Relaxed surfaces of Zr5B8PbHgCd (P3m1)

Miller indices refer to the conventional cell with roughly a = 3.2 Å, c = 24.6 Å. A slab's termination, or an adsorbate's site, needn't be the most stable one. Unless it was free, the lattice is the bulk crystal's, which may come from another functional.

A (11-20) slab (56 B, 7 Cd, 7 Hg, 7 Pb and 35 Zr atoms), relaxed in r2SCAN with the first 48 atoms held:
112
Lattice="5.5447 0 0 0 24.4921 0 0 0 24.6036" pbc="T T F"
Zr 0 -0.002 10.701
B 1.848 1.768 10.701
B 3.696 1.766 10.701
Zr 0 3.534 10.701
B 1.848 5.308 10.701
B 3.696 5.3 10.701
Zr 0 7.004 10.701
Pb 3.696 9.598 10.701
Hg 3.696 12.55 10.701
Cd 1.848 14.955 10.701
Zr 0 17.481 10.701
B 1.848 19.185 10.701
B 3.696 19.18 10.701
Zr 0 20.954 10.701
B 1.848 22.722 10.701
B 3.696 22.72 10.701
Zr 2.772 -0.002 12.302
B 0.924 1.766 12.302
B 4.621 1.768 12.302
Zr 2.772 3.534 12.302
B 0.924 5.3 12.302
B 4.621 5.308 12.302
Zr 2.772 7.004 12.302
Pb 0.924 9.598 12.302
Hg 0.924 12.55 12.302
Cd 4.621 14.955 12.302
Zr 2.772 17.481 12.302
B 0.924 19.18 12.302
B 4.621 19.185 12.302
Zr 2.772 20.954 12.302
B 0.924 22.72 12.302
B 4.621 22.722 12.302
Zr 0 -0.002 13.902
B 1.848 1.768 13.902
B 3.696 1.766 13.902
Zr 0 3.534 13.902
B 1.848 5.308 13.902
B 3.696 5.3 13.902
Zr 0 7.004 13.902
Pb 3.696 9.598 13.902
Hg 3.696 12.55 13.902
Cd 1.848 14.955 13.902
Zr 0 17.481 13.902
B 1.848 19.185 13.902
B 3.696 19.18 13.902
Zr 0 20.954 13.902
B 1.848 22.722 13.902
B 3.696 22.72 13.902
Pb 3.723 9.352 7.079
Hg 3.087 12.3 7.224
Zr 5.526 6.678 7.348
Zr 0.031 17.767 7.392
Zr 5.535 3.476 7.485
Cd 1.928 14.953 7.533
Zr 0.006 21.004 7.487
Zr 5.541 24.488 7.471
B 1.91 1.75 7.63
B 3.632 1.747 7.629
B 3.663 5.234 7.59
B 1.881 5.256 7.573
B 1.882 19.215 7.584
B 3.674 19.201 7.578
B 1.913 22.727 7.628
B 3.635 22.724 7.628
Hg 0.427 12.456 8.595
Pb 0.894 9.448 8.666
Cd 4.668 15.035 8.922
Zr 2.778 6.952 9.027
Zr 2.76 17.515 9.048
B 0.909 1.742 9.096
B 4.633 1.741 9.097
Zr 2.771 3.52 9.091
B 0.913 5.254 9.101
B 4.631 5.262 9.111
B 0.914 19.223 9.111
B 4.63 19.225 9.105
Zr 2.775 20.955 9.091
B 0.912 22.741 9.096
B 4.634 22.741 9.096
Zr 2.772 24.488 9.103
B 0.909 1.742 15.508
B 4.633 1.741 15.507
Zr 2.771 3.52 15.513
B 0.913 5.254 15.502
B 4.631 5.262 15.493
B 0.914 19.223 15.493
B 4.63 19.225 15.499
Zr 2.775 20.955 15.512
B 0.912 22.741 15.508
B 4.634 22.741 15.508
Zr 2.772 24.488 15.5
Zr 2.778 6.952 15.576
Zr 2.76 17.515 15.556
Cd 4.668 15.035 15.682
Pb 0.894 9.448 15.938
Hg 0.427 12.456 16.008
B 1.91 1.75 16.974
B 3.632 1.747 16.975
B 3.663 5.234 17.013
B 1.881 5.256 17.03
B 1.882 19.215 17.02
B 3.674 19.201 17.025
B 1.913 22.727 16.976
B 3.635 22.724 16.976
Zr 5.535 3.476 17.118
Cd 1.928 14.953 17.071
Zr 0.006 21.004 17.117
Zr 5.541 24.488 17.133
Zr 0.031 17.767 17.212
Zr 5.526 6.678 17.256
Hg 3.087 12.3 17.38
Pb 3.723 9.352 17.524

A (10-14) slab (40 B, 5 Cd, 5 Hg, 5 Pb and 25 Zr atoms), relaxed in r2SCAN with the first 27 atoms held:
80
Lattice="3.2012 0 0 0 26.8856 0 0 0 27.515" pbc="T T F"
B 0 0.086 11.597
Hg 1.601 11.814 11.835
Cd 0 14.386 11.986
B 0 18.997 12.044
Zr 1.601 17.068 12.186
B 1.601 26.589 12.438
Zr 0 24.597 12.551
B 1.601 22.605 12.664
Zr 1.601 5.237 12.915
B 0 3.311 13.058
Pb 0 7.981 13.143
B 0 22.222 13.505
Zr 1.601 20.232 13.618
B 0 18.239 13.73
B 1.601 2.923 13.896
Zr 0 0.932 14.009
B 1.601 25.828 14.123
Hg 0 10.67 14.361
Cd 1.601 13.243 14.511
B 1.601 17.854 14.57
Zr 0 15.925 14.711
B 0 25.445 14.964
Zr 1.601 23.453 15.077
B 0 21.461 15.189
Zr 0 4.094 15.441
B 1.601 2.167 15.583
Pb 1.601 6.838 15.669
Pb 0 10.124 7.402
Zr 0 26.767 7.599
Zr 1.601 7.299 7.686
B 1.601 24.969 7.784
B 0 5.619 8.135
B 0 24.512 8.435
Hg 0 13.052 8.53
Zr 1.601 22.517 8.606
B 1.601 5.167 8.818
B 0 20.622 8.833
Zr 0 3.217 8.991
B 1.601 1.192 9.095
Cd 1.601 15.529 9.347
B 1.601 20.173 9.475
Zr 0 18.302 9.673
B 0 0.823 9.902
B 0 23.724 10.14
Zr 1.601 25.742 10.086
Pb 1.601 9.25 10.247
Zr 0 6.41 10.389
B 1.601 4.467 10.53
B 1.601 23.348 10.974
Zr 0 21.382 11.146
B 1.601 19.389 11.219
B 0 4.067 11.35
Zr 1.601 2.069 11.482
B 1.601 21.067 16.014
Zr 0 19.08 16.079
B 1.601 17.104 16.265
B 0 1.79 16.402
Zr 1.601 26.666 16.474
B 0 24.695 16.662
Hg 1.601 9.578 16.865
B 0 16.722 17.098
Cd 0 12.094 17.245
Zr 1.601 14.772 17.217
B 1.601 24.322 17.499
Zr 0 22.263 17.621
B 1.601 20.261 17.71
Zr 1.601 2.897 17.952
B 0 1.033 18.119
B 0 19.824 18.391
Pb 0 5.528 18.624
Zr 1.601 17.988 18.638
B 1.601 0.602 18.762
B 0 15.978 18.786
Zr 0 25.658 19.022
B 1.601 23.582 19.256
Hg 0 8.47 19.45
B 1.601 15.51 19.466
B 0 23.394 19.704
Cd 1.601 11.079 19.901
Zr 0 13.858 19.895

A (01-14) slab (40 B, 5 Cd, 5 Hg, 5 Pb and 25 Zr atoms), relaxed in r2SCAN with the first 27 atoms held:
80
Lattice="3.2012 0 0 0 26.8856 0 0 0 27.5158" pbc="T T F"
Hg 1.601 15.625 11.583
B 0 26.798 11.597
B 0 7.878 12.048
Zr 1.601 9.811 12.187
Cd 1.601 18.579 12.275
B 1.601 0.292 12.439
Zr 0 2.285 12.551
B 1.601 4.278 12.663
Pb 1.601 12.937 12.8
Zr 1.601 21.642 12.916
B 0 23.576 13.056
B 0 4.658 13.506
Zr 1.601 6.65 13.618
B 0 8.647 13.728
B 1.601 23.952 13.899
Zr 0 25.95 14.009
B 1.601 1.056 14.122
Hg 0 16.769 14.109
B 1.601 9.021 14.573
Zr 0 10.955 14.712
Cd 0 19.722 14.8
B 0 1.435 14.965
Zr 1.601 3.429 15.077
B 0 5.422 15.189
Pb 0 14.08 15.326
Zr 0 22.786 15.442
B 1.601 24.719 15.581
Pb 1.601 10.178 7.271
Zr 0 0.096 7.602
Zr 1.601 19.685 7.749
B 1.601 1.891 7.784
B 0 21.342 8.134
B 0 2.345 8.439
Zr 1.601 4.33 8.605
B 0 6.17 8.843
B 1.601 21.757 8.839
Zr 0 23.697 9.002
Hg 0 14.556 9.071
B 1.601 25.697 9.103
Cd 0 17.459 9.28
B 1.601 6.639 9.485
Zr 0 8.511 9.587
Pb 0 11.61 9.885
B 0 26.066 9.91
Zr 1.601 1.135 10.09
B 0 3.14 10.146
Zr 0 20.487 10.391
B 1.601 22.444 10.537
B 1.601 3.523 10.977
Zr 0 5.483 11.158
B 1.601 7.489 11.209
B 0 22.829 11.358
Zr 1.601 24.82 11.489
B 1.601 5.811 16.014
Zr 0 7.8 16.076
B 1.601 9.781 16.267
B 0 25.084 16.406
Zr 1.601 0.209 16.475
B 0 2.183 16.663
Hg 1.601 17.736 16.899
B 0 10.148 17.102
Cd 1.601 20.749 17.144
Zr 1.601 12.13 17.24
B 1.601 2.554 17.5
Zr 0 4.611 17.617
B 1.601 6.605 17.703
Zr 1.601 23.965 17.983
B 0 25.844 18.109
B 0 7.038 18.385
Zr 1.601 8.869 18.632
Pb 1.601 15.209 18.672
B 0 10.861 18.765
B 1.601 26.273 18.759
Zr 0 1.212 19.022
B 1.601 3.291 19.257
B 1.601 11.266 19.475
Cd 0 21.795 19.542
B 0 3.482 19.701
Hg 0 18.85 19.782
Zr 0 12.862 19.996

A (10-14) slab (40 B, 5 Cd, 5 Hg, 5 Pb and 25 Zr atoms), relaxed in r2SCAN with the first 27 atoms held:
80
Lattice="3.2012 0 0 0 26.8856 0 0 0 27.5151" pbc="T T F"
Hg 1.601 7.24 11.723
Cd 0 9.812 11.873
B 0 14.423 11.932
Zr 1.601 12.494 12.073
B 1.601 22.015 12.326
Zr 0 20.023 12.439
B 1.601 18.031 12.551
Zr 1.601 0.663 12.803
B 0 25.623 12.945
Pb 0 3.408 13.031
B 0 17.648 13.392
Zr 1.601 15.658 13.506
B 0 13.665 13.618
B 1.601 25.234 13.784
Zr 0 23.244 13.897
B 1.601 21.254 14.01
Hg 0 6.096 14.248
Cd 1.601 8.669 14.399
B 1.601 13.28 14.457
Zr 0 11.351 14.599
B 0 20.871 14.851
Zr 1.601 18.879 14.964
B 0 16.887 15.077
Zr 0 26.406 15.328
B 1.601 24.479 15.471
Pb 1.601 2.264 15.556
B 1.601 16.505 15.918
Pb 0 5.553 7.262
Zr 1.601 2.726 7.571
B 1.601 20.064 7.812
B 0 1.082 8.05
B 0 19.879 8.259
Hg 0 8.452 8.406
Zr 1.601 17.798 8.493
B 1.601 0.612 8.724
B 0 15.95 8.748
Zr 0 25.499 8.874
B 1.601 23.659 9.128
Cd 1.601 10.911 9.233
B 1.601 15.53 9.393
Zr 0 13.665 9.584
B 0 23.216 9.805
Zr 1.601 21.212 9.89
B 0 19.146 10.013
Pb 1.601 4.681 10.126
Zr 0 1.841 10.297
B 1.601 26.769 10.414
B 1.601 18.777 10.851
Zr 0 16.8 11.035
B 1.601 14.794 11.114
B 0 26.383 11.246
Zr 1.601 24.399 11.436
B 0 22.409 11.498
Zr 0 14.521 16.035
B 1.601 12.531 16.161
B 0 24.081 16.296
Zr 1.601 22.086 16.364
B 0 20.124 16.541
Hg 1.601 5.004 16.756
B 0 12.136 16.982
Cd 0 7.525 17.109
Zr 1.601 10.201 17.122
Zr 0 17.728 17.428
B 1.601 19.744 17.374
B 1.601 15.764 17.613
Zr 1.601 25.151 17.86
B 0 23.281 18.048
B 0 15.4 18.422
Pb 0 0.896 18.52
Zr 1.601 13.377 18.52
B 0 11.419 18.701
B 1.601 22.813 18.682
Zr 0 20.942 18.909
B 1.601 18.953 19.076
Hg 0 3.851 19.314
B 1.601 10.967 19.385
B 0 18.499 19.731
Cd 1.601 6.486 19.761
Zr 0 9.271 19.768
Zr 1.601 16.704 19.917

A (10-13) slab (32 B, 4 Cd, 4 Hg, 4 Pb and 20 Zr atoms), relaxed in r2SCAN with the first 26 atoms held:
64
Lattice="3.2012 0 0 1.6006 25.8657 0 0 0 25.2374" pbc="T T F"
Zr 1.601 5.741 10.934
Pb 3.201 8.494 10.893
B 1.601 0.186 11
B 3.201 3.838 11.264
B 1.601 18.458 11.349
Zr 1.601 24.081 11.306
B 3.201 22.11 11.613
Cd 1.601 13.864 11.74
Zr 3.201 16.553 11.678
Hg 3.201 11.289 11.842
B 1.601 3.533 12.136
Zr 3.201 1.563 12.443
B 1.601 21.811 12.487
Zr 3.201 19.841 12.794
B 3.201 25.459 12.75
B 1.601 17.869 13.1
Pb 1.601 7.603 13.518
Zr 3.201 4.85 13.559
B 1.601 25.161 13.625
B 1.601 2.946 13.889
Zr 3.201 23.19 13.931
B 3.201 17.567 13.974
B 1.601 21.218 14.238
Zr 1.601 15.661 14.303
Cd 3.201 12.972 14.365
Hg 1.601 10.398 14.467
Zr 3.201 21.524 7.662
B 1.601 1.169 7.841
Pb 1.601 9.261 7.949
B 1.601 19.73 8.013
Zr 3.201 6.482 8.241
B 3.201 1.02 8.316
Hg 1.601 12.243 8.625
B 3.201 19.355 8.693
Zr 3.201 24.871 8.728
B 1.601 4.828 8.761
Cd 3.201 14.748 9.02
B 1.601 22.932 9.027
Zr 1.601 17.506 9.079
B 3.201 4.447 9.503
Zr 1.601 2.48 9.797
B 3.201 22.646 9.87
B 3.201 0.466 10.123
Zr 1.601 20.73 10.238
B 3.201 18.754 10.5
B 3.201 2.643 14.739
Zr 1.601 0.666 14.997
B 3.201 20.939 15.114
Zr 1.601 18.928 15.438
B 1.601 24.618 15.365
B 3.201 16.949 15.732
Zr 1.601 3.866 16.184
B 3.201 24.327 16.207
B 1.601 16.572 16.475
Zr 1.601 22.393 16.51
B 3.201 2.02 16.552
Pb 3.201 6.567 16.553
B 3.201 20.38 16.919
Zr 3.201 14.943 17.017
Hg 3.201 9.562 17.098
B 1.601 1.635 17.231
Cd 1.601 12.196 17.211
B 1.601 20.236 17.397
Zr 1.601 25.72 17.58
